Relaxed surfaces of Bi4Ga5Rh3O18 (P2)

Miller indices refer to the conventional cell with roughly a = 8.4 Å, b = 6.0 Å, c = 8.0 Å, beta = 90.1°. A slab's termination, or an adsorbate's site, needn't be the most stable one. Unless it was free, the lattice is the bulk crystal's, which may come from another functional.

A (010) slab (8 Bi, 10 Ga, 36 O and 6 Rh atoms), relaxed in r2SCAN with the first 30 atoms held:
60
Lattice="7.9673 0 0 -0.0499 8.2603 0 0 0 25.5847" pbc="T T F"
Bi 5.339 2.716 10.56
O 1.195 3.544 10.645
O 6.723 4.716 10.645
Bi 2.579 5.544 10.56
O 5.154 0.562 10.777
Bi 1.374 1.393 10.8
Bi 6.543 6.868 10.8
O 2.763 7.699 10.777
O 6.82 2.434 12.112
O 1.097 5.826 12.112
O 2.974 1.777 12.19
Rh -0.025 4.13 12.17
O 4.944 6.483 12.19
Ga 3.984 0 12.301
O 0 0 13.284
Ga 6.792 1.346 13.632
Ga 1.125 6.915 13.632
O 5.049 0.75 13.697
O 1.056 3.353 13.672
O 6.862 4.907 13.672
O 2.869 7.51 13.697
Ga 2.801 2.777 13.766
Ga 5.116 5.484 13.766
O 3.959 4.13 14.125
Rh 3.984 0 15.25
O 6.952 2.318 15.229
Rh -0.025 4.13 15.164
O 0.966 5.942 15.229
O 2.853 1.692 15.296
O 5.065 6.568 15.296
O 1.034 3.389 7.457
O 6.855 4.822 7.457
O 4.916 0.985 7.621
O 3.011 7.291 7.61
O -0.048 8.259 7.565
Ga 6.649 1.112 7.859
Ga 1.281 7.157 7.863
Ga 2.646 2.971 7.991
Ga 5.257 5.28 7.997
O 3.936 4.142 8.4
Rh 7.941 4.125 9.015
Rh 3.985 0.002 9.124
O 2.771 1.607 9.196
O 6.975 2.337 9.197
O 0.948 5.919 9.184
O 5.148 6.654 9.194
O 5.208 0.622 16.749
Bi 5.384 2.781 16.682
Bi 2.543 5.478 16.669
O 1.164 3.528 16.759
O 6.759 4.732 16.766
O 2.711 7.636 16.75
Bi 1.43 1.314 16.912
Bi 6.49 6.948 16.907
Ga 3.935 8.258 18.111
O 6.756 2.529 18.22
Rh -0.016 4.133 18.183
O 1.188 5.723 18.227
O 2.941 1.46 18.396
O 4.984 6.799 18.395

A (010) slab (8 Bi, 10 Ga, 36 O and 6 Rh atoms), relaxed in r2SCAN with the first 30 atoms held:
60
Lattice="7.9673 0 0 -0.0499 8.2603 0 0 0 25.5847" pbc="T T F"
Bi 5.339 2.716 9.176
Bi 2.579 5.544 9.176
O 1.195 3.544 9.261
O 6.723 4.716 9.261
O 5.154 0.562 9.393
Bi 1.374 1.393 9.416
Bi 6.543 6.868 9.416
O 2.763 7.699 9.393
O 6.82 2.434 10.728
O 1.097 5.826 10.728
O 2.974 1.777 10.806
Rh -0.025 4.13 10.786
O 4.944 6.483 10.806
Ga 3.984 0 10.916
O 0 0 11.899
Ga 6.792 1.346 12.248
Ga 1.125 6.915 12.248
O 5.049 0.75 12.313
O 1.056 3.353 12.287
O 6.862 4.907 12.287
O 2.869 7.51 12.313
Ga 2.801 2.777 12.381
Ga 5.116 5.484 12.381
O 3.959 4.13 12.741
O 6.952 2.318 13.845
Rh -0.025 4.13 13.78
O 0.966 5.942 13.845
Rh 3.984 0 13.865
O 2.853 1.692 13.912
O 5.065 6.568 13.912
O 2.611 0.207 6.252
O 0.82 2.719 6.285
O 6.494 4.072 6.277
O 7.438 8.188 6.312
Ga 6.85 1.649 6.388
Ga 2.666 2.466 6.437
O 3.41 4.179 6.523
O 4.979 1.503 6.559
Ga 1.078 7.517 6.612
Ga 5.012 4.962 6.713
O 1.058 5.989 7.643
Rh -0.024 3.987 7.685
Rh 3.989 0.179 7.782
O 5.009 6.504 7.753
O 7.134 2.26 8.127
O 3.029 1.851 8.156
Bi 5.387 2.781 15.293
Bi 2.533 5.481 15.293
O 5.204 0.626 15.362
O 1.153 3.524 15.382
O 6.765 4.742 15.381
O 2.718 7.635 15.368
Bi 1.431 1.31 15.527
Bi 6.495 6.956 15.522
Ga 3.989 0.002 16.729
O 6.757 2.524 16.836
Rh -0.025 4.134 16.807
O 1.158 5.747 16.828
O 2.936 1.46 17.015
O 4.996 6.81 17.016

A (010) slab (8 Bi, 10 Ga, 36 O and 6 Rh atoms), relaxed in r2SCAN with the first 18 atoms held:
60
Lattice="7.9673 0 0 -0.0499 8.2603 0 0 0 25.5847" pbc="T T F"
O 2.611 0.207 6.16
O 0.82 2.719 6.194
O 6.494 4.072 6.185
O 7.438 8.188 6.221
Ga 6.85 1.649 6.296
Ga 2.666 2.466 6.345
O 3.41 4.179 6.432
O 4.979 1.503 6.468
Ga 1.078 7.517 6.521
Ga 5.012 4.962 6.621
Rh -0.024 3.987 7.594
O 1.058 5.989 7.551
Rh 3.989 0.179 7.69
O 5.009 6.504 7.662
O 7.134 2.26 8.035
O 3.029 1.851 8.064
Bi 5.339 2.716 9.084
Bi 2.579 5.544 9.084
O 6.78 4.757 9.095
O 1.232 3.622 9.184
Bi 6.557 6.896 9.153
O 2.77 7.722 9.246
O 5.197 0.552 9.292
Bi 1.389 1.444 9.489
O 1.066 5.907 10.597
O 5.024 6.494 10.649
O 6.789 2.512 10.71
Rh -0.024 4.196 10.688
O 3.024 1.789 10.808
Ga 3.991 8.241 10.789
O 0.149 0.15 11.879
O 5.114 0.732 12.186
Ga 6.826 1.407 12.202
O 1.053 3.423 12.208
O 6.906 4.968 12.22
Ga 1.154 6.946 12.159
O 2.939 7.447 12.17
Ga 2.81 2.839 12.333
Ga 5.147 5.534 12.259
O 3.976 4.193 12.575
Rh 4.012 0.021 13.695
Rh -0.013 4.18 13.712
O 0.993 5.963 13.744
O 2.822 1.703 13.828
O 6.95 2.4 13.786
O 5.152 6.632 13.8
O 5.208 0.678 15.216
Bi 5.389 2.833 15.234
Bi 2.549 5.518 15.202
O 2.74 7.668 15.217
O 1.165 3.547 15.311
O 6.786 4.796 15.313
Bi 1.428 1.325 15.437
Bi 6.535 7.013 15.425
Ga 4.004 0.037 16.584
Rh -0.01 4.169 16.732
O 1.172 5.789 16.73
O 6.758 2.566 16.77
O 2.944 1.474 16.912
O 5.015 6.856 16.893

A (010) slab (8 Bi, 10 Ga, 36 O and 6 Rh atoms), relaxed in r2SCAN with the first 20 atoms held:
60
Lattice="7.9673 0 0 -0.0499 8.2603 0 0 0 25.5847" pbc="T T F"
O 2.936 1.46 6.161
O 4.996 6.81 6.16
O 6.757 2.524 6.34
O 1.158 5.747 6.349
Ga 3.989 0.002 6.447
Rh -0.025 4.134 6.37
Bi 1.431 1.31 7.65
Bi 6.495 6.956 7.655
O 5.204 0.626 7.814
O 1.153 3.524 7.794
O 6.765 4.742 7.795
O 2.718 7.635 7.808
Bi 5.387 2.781 7.883
Bi 2.533 5.481 7.883
Rh 3.984 0 9.311
O 2.853 1.692 9.264
O 6.952 2.318 9.331
O 0.966 5.942 9.331
O 5.065 6.568 9.264
Rh -0.025 4.13 9.397
O 4.089 4.067 10.564
Ga 2.812 2.816 10.756
Ga 5.134 5.515 10.838
O 5.084 0.666 10.871
Ga 6.813 1.281 10.854
O 1.092 3.478 10.903
O 6.907 4.97 10.873
O 2.92 7.395 10.852
Ga 1.145 6.862 10.958
O 0.161 0.085 11.199
O 2.966 1.71 12.23
O 6.869 2.427 12.313
Ga 3.943 8.153 12.271
Rh 7.934 4.193 12.419
O 4.977 6.447 12.457
O 1.013 5.903 12.572
Bi 1.321 1.406 13.547
Bi 5.29 2.692 13.692
O 5.13 0.523 13.788
O 2.714 7.717 13.812
O 1.169 3.606 13.936
O 6.706 4.703 14.014
Bi 6.475 6.845 14.006
Bi 2.416 5.594 14.287
O 2.971 1.845 14.88
O 6.965 2.235 15.028
Rh 3.862 0.204 15.387
Rh 7.892 3.897 15.535
O 5.002 6.458 15.568
O 0.817 6.104 15.667
O 3.381 4.202 16.514
Ga 5.025 4.858 16.488
Ga 0.796 7.718 16.613
Ga 2.728 2.421 16.668
O 2.434 0.229 16.835
O 4.629 1.531 16.784
Ga 6.475 1.792 16.8
O 0.906 2.712 16.842
O 7.215 0.109 16.991
O 6.435 3.845 17

A (010) slab with H2O added as an adsorbate (8 Bi, 10 Ga, 2 H, 37 O and 6 Rh atoms), relaxed in r2SCAN with the first 18 atoms held:
63
Lattice="7.9673 0 0 -0.0499 8.2603 0 0 0 25.5847" pbc="T T F"
O 2.611 0.207 6.16
O 0.82 2.719 6.194
O 6.494 4.072 6.185
O 7.438 8.188 6.221
Ga 6.85 1.649 6.296
Ga 2.666 2.466 6.345
O 3.41 4.179 6.432
O 4.979 1.503 6.468
Ga 1.078 7.517 6.521
Ga 5.012 4.962 6.621
Rh -0.024 3.987 7.594
O 1.058 5.989 7.551
Rh 3.989 0.179 7.69
O 5.009 6.504 7.662
O 7.134 2.26 8.035
O 3.029 1.851 8.064
Bi 5.339 2.716 9.084
Bi 2.579 5.544 9.084
O 6.778 4.758 9.095
Bi 6.557 6.894 9.149
O 1.231 3.625 9.188
O 2.769 7.722 9.249
O 5.199 0.552 9.292
Bi 1.397 1.445 9.493
O 1.063 5.911 10.597
O 6.788 2.513 10.712
Rh 7.939 4.199 10.691
O 5.027 6.496 10.65
O 3.038 1.792 10.803
Ga 3.998 8.239 10.79
O 0.189 0.173 11.911
O 5.122 0.725 12.191
Ga 6.828 1.398 12.192
O 1.054 3.431 12.205
O 6.902 4.974 12.227
Ga 1.158 6.936 12.164
O 2.948 7.437 12.167
Ga 2.813 2.841 12.329
Ga 5.15 5.538 12.264
O 3.958 4.212 12.574
Rh 4.003 0.02 13.697
Rh -0.007 4.18 13.72
O 2.811 1.69 13.805
O 6.973 2.376 13.786
O 0.983 5.96 13.752
O 5.147 6.63 13.814
Bi 2.604 5.487 15.137
O 1.193 3.499 15.24
O 2.689 7.647 15.16
O 5.139 0.663 15.283
Bi 1.286 1.276 15.283
Bi 5.486 2.812 15.291
O 6.825 4.773 15.388
Bi 6.453 6.932 15.51
Ga 3.867 0.006 16.569
O 6.934 2.411 16.712
Rh 0.155 4.052 16.779
O 1.353 5.68 16.777
O 2.714 1.383 16.932
O 4.838 6.785 16.889
H 2.067 2.568 17.822
O 1.521 3.347 18.169
H 2.106 4.124 18.19

A (010) slab with H2O added as an adsorbate (8 Bi, 10 Ga, 2 H, 37 O and 6 Rh atoms), relaxed in r2SCAN with the first 18 atoms held:
63
Lattice="7.9673 0 0 -0.0499 8.2603 0 0 0 25.5847" pbc="T T F"
O 2.611 0.207 6.16
O 0.82 2.719 6.194
O 6.494 4.072 6.185
O 7.438 8.188 6.221
Ga 6.85 1.649 6.296
Ga 2.666 2.466 6.345
O 3.41 4.179 6.432
O 4.979 1.503 6.468
Ga 1.078 7.517 6.521
Ga 5.012 4.962 6.621
Rh -0.024 3.987 7.594
O 1.058 5.989 7.551
Rh 3.989 0.179 7.69
O 5.009 6.504 7.662
O 7.134 2.26 8.035
O 3.029 1.851 8.064
Bi 5.339 2.716 9.084
Bi 2.579 5.544 9.084
O 6.779 4.758 9.095
O 1.231 3.626 9.186
Bi 6.561 6.898 9.153
O 5.2 0.55 9.288
O 2.772 7.724 9.254
Bi 1.4 1.447 9.495
O 1.063 5.894 10.594
O 6.776 2.507 10.716
Rh 7.932 4.178 10.69
O 5.029 6.49 10.653
O 3.057 1.81 10.795
Ga 4.011 8.246 10.797
O 0.135 0.139 11.842
Ga 1.168 6.966 12.123
O 5.141 0.72 12.194
Ga 6.846 1.421 12.226
O 1.015 3.348 12.201
O 6.862 4.892 12.229
O 2.943 7.473 12.174
Ga 2.798 2.845 12.314
Ga 5.136 5.533 12.263
O 3.831 4.307 12.617
Rh 4.046 0.017 13.715
Rh -0.022 4.149 13.722
O 1.018 5.939 13.687
O 2.881 1.722 13.807
O 6.944 2.387 13.829
O 5.117 6.59 13.824
Bi 2.65 5.503 14.975
O 5.247 0.611 15.229
O 2.807 7.638 15.238
Bi 5.326 2.732 15.304
O 1.207 3.588 15.32
O 6.818 4.798 15.302
Bi 6.604 7.068 15.372
Bi 1.601 1.372 15.49
O 1.181 5.815 16.612
O 3.262 1.629 16.719
Rh 7.929 4.114 16.738
Ga 3.906 8.114 16.811
O 6.741 2.608 16.864
O 5.26 6.843 16.904
H 1.64 6.308 17.349
O 2.762 7.366 18.087
H 3.256 6.843 18.723

A (010) slab with H2O added as an adsorbate (8 Bi, 10 Ga, 2 H, 37 O and 6 Rh atoms), relaxed in r2SCAN with the first 20 atoms held:
63
Lattice="7.9673 0 0 -0.0499 8.2603 0 0 0 25.5847" pbc="T T F"
O 2.936 1.46 6.161
O 4.996 6.81 6.16
O 6.757 2.524 6.34
O 1.158 5.747 6.349
Ga 3.989 0.002 6.447
Rh -0.025 4.134 6.37
Bi 1.431 1.31 7.65
Bi 6.495 6.956 7.655
O 5.204 0.626 7.814
O 1.153 3.524 7.794
O 6.765 4.742 7.795
O 2.718 7.635 7.808
Bi 5.387 2.781 7.883
Bi 2.533 5.481 7.883
Rh 3.984 0 9.311
O 2.853 1.692 9.264
O 6.952 2.318 9.331
O 0.966 5.942 9.331
O 5.065 6.568 9.264
Rh -0.025 4.13 9.397
O 4.087 4.06 10.526
Ga 2.814 2.812 10.759
Ga 5.135 5.499 10.818
O 2.902 7.424 10.85
O 5.077 0.678 10.87
Ga 6.807 1.292 10.865
O 1.09 3.463 10.898
O 6.91 4.961 10.882
Ga 1.138 6.861 10.961
O 0.13 0.068 11.216
O 2.974 1.733 12.255
O 6.853 2.432 12.336
Ga 3.931 8.174 12.264
Rh -0.02 4.183 12.424
O 4.949 6.442 12.419
O 1.044 5.883 12.564
Bi 1.319 1.417 13.564
Bi 5.301 2.705 13.745
O 5.114 0.534 13.794
O 2.71 7.721 13.815
Bi 6.469 6.832 13.907
O 1.18 3.605 13.953
O 6.72 4.681 14.008
Bi 2.408 5.603 14.332
O 2.934 1.825 14.947
O 6.977 2.195 15.084
Rh 3.848 0.171 15.381
O 4.981 6.489 15.416
Rh 7.893 3.897 15.552
O 0.723 6.075 15.666
O 3.462 4.312 16.547
Ga 0.742 7.683 16.643
Ga 2.798 2.579 16.665
Ga 5.078 5.091 16.695
Ga 6.409 1.835 16.84
O 4.578 1.5 16.861
O 0.97 2.74 16.874
O 2.401 8.252 16.858
O 6.428 3.864 17.004
O 7.159 0.099 17.138
H 5.947 7.206 17.746
O 5.255 6.552 18.083
H 4.432 7.072 18.062

A (010) slab with H2O added as an adsorbate (8 Bi, 10 Ga, 2 H, 37 O and 6 Rh atoms), relaxed in r2SCAN with the first 20 atoms held:
63
Lattice="7.9673 0 0 -0.0499 8.2603 0 0 0 25.5847" pbc="T T F"
O 2.936 1.46 6.161
O 4.996 6.81 6.16
O 6.757 2.524 6.34
O 1.158 5.747 6.349
Ga 3.989 0.002 6.447
Rh -0.025 4.134 6.37
Bi 1.431 1.31 7.65
Bi 6.495 6.956 7.655
O 5.204 0.626 7.814
O 1.153 3.524 7.794
O 6.765 4.742 7.795
O 2.718 7.635 7.808
Bi 5.387 2.781 7.883
Bi 2.533 5.481 7.883
Rh 3.984 0 9.311
O 2.853 1.692 9.264
O 6.952 2.318 9.331
O 0.966 5.942 9.331
O 5.065 6.568 9.264
Rh -0.025 4.13 9.397
O 3.992 4.103 10.629
Ga 2.789 2.773 10.801
Ga 5.126 5.497 10.816
O 5.059 0.735 10.862
Ga 6.804 1.323 10.889
O 1.047 3.411 10.904
O 6.88 4.915 10.88
Ga 1.147 6.891 10.922
O 2.917 7.428 10.853
O 0.074 0.033 11.208
O 2.915 1.682 12.294
Ga 3.952 8.216 12.271
O 6.916 2.388 12.419
Rh 7.937 4.15 12.427
O 5.015 6.484 12.395
O 1.045 5.863 12.473
Bi 1.28 1.327 13.641
O 5.178 0.554 13.792
Bi 5.328 2.729 13.83
Bi 6.587 6.905 13.822
O 2.785 7.638 13.786
O 1.184 3.495 13.902
Bi 2.622 5.471 13.943
O 6.754 4.698 14.105
O 2.832 1.706 15.044
O 6.909 2.303 15.314
Rh 3.871 0.093 15.376
O 1.074 5.799 15.373
O 5.062 6.648 15.363
Rh 0.105 4.012 15.567
O 4.041 4.087 15.939
Ga 5.396 5.159 16.342
Ga 6.365 1.083 16.563
Ga 3.038 2.674 16.603
O 7.388 7.938 16.603
Ga 1.047 7.062 16.785
O 4.617 1.363 16.904
O 2.584 7.932 16.857
O 1.442 3.393 17.067
O 6.867 4.612 17.126
H 1.338 4.886 17.863
H 7.869 5.36 17.946
O 0.844 5.725 18.156

A (010) slab with H2O added as an adsorbate (8 Bi, 10 Ga, 2 H, 37 O and 6 Rh atoms), relaxed in r2SCAN with the first 20 atoms held:
63
Lattice="7.9673 0 0 -0.0499 8.2603 0 0 0 25.5847" pbc="T T F"
O 2.936 1.46 6.161
O 4.996 6.81 6.16
O 6.757 2.524 6.34
O 1.158 5.747 6.349
Ga 3.989 0.002 6.447
Rh -0.025 4.134 6.37
Bi 1.431 1.31 7.65
Bi 6.495 6.956 7.655
O 5.204 0.626 7.814
O 1.153 3.524 7.794
O 6.765 4.742 7.795
O 2.718 7.635 7.808
Bi 5.387 2.781 7.883
Bi 2.533 5.481 7.883
Rh 3.984 0 9.311
O 2.853 1.692 9.264
O 6.952 2.318 9.331
O 0.966 5.942 9.331
O 5.065 6.568 9.264
Rh -0.025 4.13 9.397
Ga 2.802 2.788 10.772
O 4.136 4.024 10.835
O 0.268 0.206 10.915
O 5.112 0.643 10.861
Ga 6.82 1.301 10.863
O 1.095 3.463 10.9
O 6.912 4.976 10.872
Ga 5.145 5.542 10.864
Ga 1.119 6.901 10.915
O 2.923 7.399 10.868
O 3.072 1.728 12.266
Ga 3.957 8.187 12.281
O 6.867 2.402 12.386
Rh 7.916 4.18 12.425
O 0.857 5.998 12.513
O 4.926 6.472 12.486
Bi 5.043 2.785 13.439
Bi 1.225 1.232 13.509
O 5.141 0.66 13.768
O 6.772 4.74 13.936
Bi 2.48 5.456 13.919
O 2.745 7.683 13.906
O 0.94 3.414 14.049
Bi 5.99 6.644 14.395
O 2.831 1.808 14.951
O 0.085 0.151 15.31
O 4.453 5.36 15.329
Rh 3.976 0.277 15.429
O 6.127 2.782 15.526
Rh 7.726 4.024 15.577
O 1.218 5.652 15.624
Ga 6.982 1.262 16.37
Ga 1.079 7.317 16.454
Ga 4.868 4.034 16.553
O 5.395 0.413 16.729
Ga 2.263 2.058 16.779
O 0.447 2.464 16.897
O 2.549 0.15 16.951
O 6.532 4.654 17.168
O 3.506 3.232 17.364
H 6.732 5.561 17.483
O 7.775 7.148 17.769
H 0.144 7.125 18.67

A (010) slab (8 Bi, 10 Ga, 36 O and 6 Rh atoms), relaxed in r2SCAN with the first 20 atoms held:
60
Lattice="7.9673 0 0 -0.0499 8.2603 0 0 0 25.5847" pbc="T T F"
O 2.936 1.46 6.161
O 4.996 6.81 6.16
O 6.757 2.524 6.34
O 1.158 5.747 6.349
Ga 3.989 0.002 6.447
Rh -0.025 4.134 6.37
Bi 1.431 1.31 7.65
Bi 6.495 6.956 7.655
O 5.204 0.626 7.814
O 1.153 3.524 7.794
O 6.765 4.742 7.795
O 2.718 7.635 7.808
Bi 5.387 2.781 7.883
Bi 2.533 5.481 7.883
Rh 3.984 0 9.311
O 2.853 1.692 9.264
O 6.952 2.318 9.331
O 0.966 5.942 9.331
O 5.065 6.568 9.264
Rh -0.025 4.13 9.397
O 5.159 0.641 10.841
Ga 2.795 2.758 10.781
O 4.125 3.99 10.804
O 0.347 0.26 10.874
Ga 6.864 1.307 10.857
O 1.093 3.459 10.906
O 6.881 4.97 10.861
Ga 5.106 5.535 10.903
Ga 1.132 6.916 10.905
O 2.946 7.392 10.884
Ga 4.105 8.13 12.244
O 3.038 1.631 12.255
O 6.91 2.377 12.397
Rh 7.901 4.197 12.4
O 0.818 6.03 12.485
O 4.839 6.398 12.546
Bi 1.25 1.222 13.462
Bi 5.078 2.736 13.46
O 5.091 0.604 13.785
Bi 2.488 5.259 13.77
O 6.759 4.74 13.929
O 1.003 3.355 13.958
O 2.571 7.546 14.296
Bi 5.843 6.431 14.839
O 2.807 1.765 14.992
O 4.203 5.036 15.235
O 7.876 8.212 15.416
Rh 3.997 0.275 15.517
O 6.147 2.704 15.47
Rh 7.711 3.99 15.495
O 1.239 5.491 15.542
Ga 1.42 7.288 15.893
Ga 7.013 1.248 16.373
Ga 4.869 3.924 16.584
O 6.404 4.99 16.667
O 5.429 0.443 16.812
Ga 2.258 2.02 16.838
O 0.446 2.429 16.891
O 2.525 0.095 16.996
O 3.567 3.094 17.463

A (010) slab with NH3 added as an adsorbate (8 Bi, 10 Ga, 3 H, 1 N, 36 O and 6 Rh atoms), relaxed in r2SCAN with the first 20 atoms held:
64
Lattice="7.9673 0 0 -0.0499 8.2603 0 0 0 25.5847" pbc="T T F"
O 2.936 1.46 6.161
O 4.996 6.81 6.16
O 6.757 2.524 6.34
O 1.158 5.747 6.349
Ga 3.989 0.002 6.447
Rh -0.025 4.134 6.37
Bi 1.431 1.31 7.65
Bi 6.495 6.956 7.655
O 5.204 0.626 7.814
O 1.153 3.524 7.794
O 6.765 4.742 7.795
O 2.718 7.635 7.808
Bi 5.387 2.781 7.883
Bi 2.533 5.481 7.883
Rh 3.984 0 9.311
O 2.853 1.692 9.264
O 6.952 2.318 9.331
O 0.966 5.942 9.331
O 5.065 6.568 9.264
Rh -0.025 4.13 9.397
O 3.982 4.114 10.621
Ga 2.789 2.778 10.792
Ga 5.129 5.5 10.819
O 2.913 7.421 10.84
O 5.073 0.722 10.864
Ga 6.814 1.324 10.893
O 1.038 3.404 10.907
O 6.885 4.921 10.888
Ga 1.146 6.883 10.93
O 0.092 0.041 11.224
O 2.915 1.661 12.262
Ga 3.942 8.207 12.252
O 6.938 2.375 12.438
Rh -0.014 4.156 12.436
O 4.973 6.466 12.404
O 1.092 5.842 12.479
Bi 1.295 1.344 13.614
O 5.165 0.526 13.811
O 2.762 7.605 13.771
Bi 5.375 2.716 13.884
O 1.218 3.484 13.877
Bi 2.724 5.439 13.888
Bi 6.548 6.966 13.865
O 6.833 4.725 14.17
O 2.928 1.741 14.958
Rh 3.858 0.068 15.348
O 4.957 6.548 15.305
O 6.914 2.371 15.356
O 1.277 5.718 15.465
Rh 0.16 4.024 15.563
O 4.116 4.04 16.084
O 7.28 7.917 16.19
Ga 5.497 5.14 16.341
Ga 0.966 7.253 16.4
Ga 3.226 2.518 16.614
Ga 6.547 1.249 16.815
O 4.68 1.258 16.842
O 2.421 8.131 16.827
O 1.539 3.175 17.035
O 7.061 4.831 17.088
H 0.93 2.598 17.591
N 7.511 1.859 18.298
H 7.09 2.684 18.715
H 7.644 1.174 19.032

A (010) slab with NH3 added as an adsorbate (8 Bi, 10 Ga, 3 H, 1 N, 36 O and 6 Rh atoms), relaxed in r2SCAN with the first 18 atoms held:
64
Lattice="7.9673 0 0 -0.0499 8.2603 0 0 0 25.5847" pbc="T T F"
O 2.611 0.207 6.16
O 0.82 2.719 6.194
O 6.494 4.072 6.185
O 7.438 8.188 6.221
Ga 6.85 1.649 6.296
Ga 2.666 2.466 6.345
O 3.41 4.179 6.432
O 4.979 1.503 6.468
Ga 1.078 7.517 6.521
Ga 5.012 4.962 6.621
Rh -0.024 3.987 7.594
O 1.058 5.989 7.551
Rh 3.989 0.179 7.69
O 5.009 6.504 7.662
O 7.134 2.26 8.035
O 3.029 1.851 8.064
Bi 5.339 2.716 9.084
Bi 2.579 5.544 9.084
O 6.779 4.758 9.092
Bi 6.561 6.894 9.147
O 1.231 3.622 9.185
O 2.77 7.721 9.242
O 5.201 0.551 9.288
Bi 1.39 1.443 9.495
O 1.068 5.906 10.597
O 5.031 6.495 10.645
O 6.78 2.522 10.718
Rh -0.025 4.197 10.691
O 3.035 1.788 10.801
Ga 3.999 8.239 10.784
O 0.179 0.173 11.877
O 5.126 0.728 12.18
Ga 6.833 1.408 12.201
O 1.056 3.42 12.203
O 6.913 4.971 12.23
Ga 1.155 6.946 12.158
O 2.943 7.444 12.158
Ga 2.815 2.846 12.318
Ga 5.155 5.535 12.258
O 3.984 4.193 12.567
Rh 4.008 0.027 13.684
Rh -0.003 4.175 13.723
O 0.983 5.966 13.742
O 2.818 1.709 13.811
O 6.973 2.38 13.801
O 5.13 6.635 13.796
O 5.164 0.679 15.243
Bi 2.549 5.509 15.183
O 2.709 7.664 15.169
Bi 1.343 1.287 15.318
Bi 5.433 2.845 15.263
O 1.162 3.513 15.302
O 6.771 4.794 15.315
Bi 6.486 6.944 15.454
Ga 3.935 0.025 16.555
O 1.217 5.782 16.744
O 6.795 2.507 16.79
Rh 0.055 4.109 16.795
O 2.789 1.4 16.926
O 4.913 6.821 16.899
H 1.986 2.673 17.893
N 1.339 3.406 18.243
H 1.884 4.212 18.541
H 0.837 3.025 19.036

A (010) slab with NH3 added as an adsorbate (8 Bi, 10 Ga, 3 H, 1 N, 36 O and 6 Rh atoms), relaxed in r2SCAN with the first 20 atoms held:
64
Lattice="7.9673 0 0 -0.0499 8.2603 0 0 0 25.5847" pbc="T T F"
O 2.936 1.46 6.161
O 4.996 6.81 6.16
O 6.757 2.524 6.34
O 1.158 5.747 6.349
Ga 3.989 0.002 6.447
Rh -0.025 4.134 6.37
Bi 1.431 1.31 7.65
Bi 6.495 6.956 7.655
O 5.204 0.626 7.814
O 1.153 3.524 7.794
O 6.765 4.742 7.795
O 2.718 7.635 7.808
Bi 5.387 2.781 7.883
Bi 2.533 5.481 7.883
Rh 3.984 0 9.311
O 2.853 1.692 9.264
O 6.952 2.318 9.331
O 0.966 5.942 9.331
O 5.065 6.568 9.264
Rh -0.025 4.13 9.397
O 3.931 4.139 10.683
Ga 2.779 2.756 10.816
Ga 5.131 5.491 10.809
O 2.903 7.437 10.836
O 5.062 0.754 10.864
Ga 6.816 1.333 10.902
O 1.019 3.376 10.904
O 6.88 4.904 10.897
Ga 1.142 6.89 10.92
O -0.019 8.252 11.222
Ga 3.934 8.246 12.249
O 2.881 1.636 12.28
Rh 0.004 4.132 12.441
O 4.971 6.495 12.367
O 6.966 2.354 12.456
O 1.111 5.825 12.452
Bi 1.315 1.284 13.728
Bi 2.826 5.432 13.732
O 2.798 7.577 13.739
O 1.253 3.42 13.834
Bi 6.559 7.02 13.799
O 5.166 0.54 13.864
Bi 5.42 2.741 13.933
O 6.893 4.772 14.247
O 2.991 1.733 14.987
O 4.956 6.489 15.241
O 7.003 2.355 15.337
O 1.518 5.582 15.399
Rh 3.778 8.259 15.375
Rh 0.356 4.007 15.551
O 7.271 7.872 16.066
O 4.608 3.85 16.203
Ga 5.808 5.183 16.205
Ga 0.823 6.899 16.485
Ga 3.311 2.584 16.623
Ga 6.524 1.16 16.669
O 2.241 7.975 16.738
O 4.681 1.149 16.902
O 1.633 3.169 17.023
O 7.45 5.25 16.99
H 0.595 2.368 17.668
N 7.66 1.861 18.124
H 7.191 2.567 18.683
H 0.025 1.142 18.758

A (010) slab with NH3 added as an adsorbate (8 Bi, 10 Ga, 3 H, 1 N, 36 O and 6 Rh atoms), relaxed in r2SCAN with the first 20 atoms held:
64
Lattice="7.9673 0 0 -0.0499 8.2603 0 0 0 25.5847" pbc="T T F"
O 2.936 1.46 6.161
O 4.996 6.81 6.16
O 6.757 2.524 6.34
O 1.158 5.747 6.349
Ga 3.989 0.002 6.447
Rh -0.025 4.134 6.37
Bi 1.431 1.31 7.65
Bi 6.495 6.956 7.655
O 5.204 0.626 7.814
O 1.153 3.524 7.794
O 6.765 4.742 7.795
O 2.718 7.635 7.808
Bi 5.387 2.781 7.883
Bi 2.533 5.481 7.883
Rh 3.984 0 9.311
O 2.853 1.692 9.264
O 6.952 2.318 9.331
O 0.966 5.942 9.331
O 5.065 6.568 9.264
Rh -0.025 4.13 9.397
O 3.99 4.109 10.615
Ga 2.789 2.78 10.79
Ga 5.129 5.499 10.819
O 2.912 7.42 10.838
O 5.072 0.719 10.864
Ga 6.812 1.324 10.894
O 1.041 3.407 10.906
O 6.887 4.925 10.886
Ga 1.144 6.883 10.931
O 0.092 0.043 11.224
O 2.911 1.661 12.259
Ga 3.941 8.205 12.252
O 6.933 2.38 12.434
Rh -0.015 4.158 12.435
O 4.975 6.464 12.405
O 1.09 5.843 12.481
Bi 1.293 1.345 13.613
O 5.162 0.529 13.802
O 2.76 7.608 13.762
Bi 5.377 2.716 13.886
O 1.216 3.488 13.876
Bi 2.719 5.442 13.899
Bi 6.545 6.957 13.875
O 6.833 4.724 14.163
O 2.927 1.746 14.953
Rh 3.856 0.072 15.342
O 4.953 6.548 15.313
O 6.92 2.365 15.353
O 1.267 5.725 15.47
Rh 0.155 4.024 15.564
O 4.1 4.044 16.102
O 7.271 7.92 16.212
Ga 5.48 5.14 16.359
Ga 0.956 7.256 16.412
Ga 3.217 2.516 16.616
O 4.675 1.26 16.834
Ga 6.542 1.258 16.822
O 2.417 8.138 16.814
O 1.527 3.169 17.035
O 7.052 4.823 17.087
H 0.923 2.599 17.603
N 7.474 1.92 18.303
H 7.088 2.811 18.602
H 7.508 1.309 19.11
